Relaxed structures from a DFT study of gaseous FeS2; name: iron disulfide

They can include metastable forms and fragments. An ion may have rearranged or come apart. Learned potentials proposed many of the starting structures.

The neutral form of FeS2 (1 Fe and 2 S atoms, triplet), relaxed in ωB97X-D3(BJ):
3
pbc="F F F"
Fe 0 0 0.002
S -1.209 -1.732 -0.467
S 1.209 1.732 0.465

The cation of FeS2 (1 Fe and 2 S atoms, charge +1, quartet), relaxed in ωB97X-D3(BJ):
3
pbc="F F F"
Fe 0.849 -0.77 0.696
S -0.977 -0.41 -0.554
S 0.128 1.181 -0.142

The anion of FeS2 (1 Fe and 2 S atoms, charge -1, sextet), relaxed in ωB97X-D3(BJ):
3
pbc="F F F"
Fe 0.003 -0.003 0.004
S -1.185 -1.665 -0.426
S 1.182 1.668 0.421
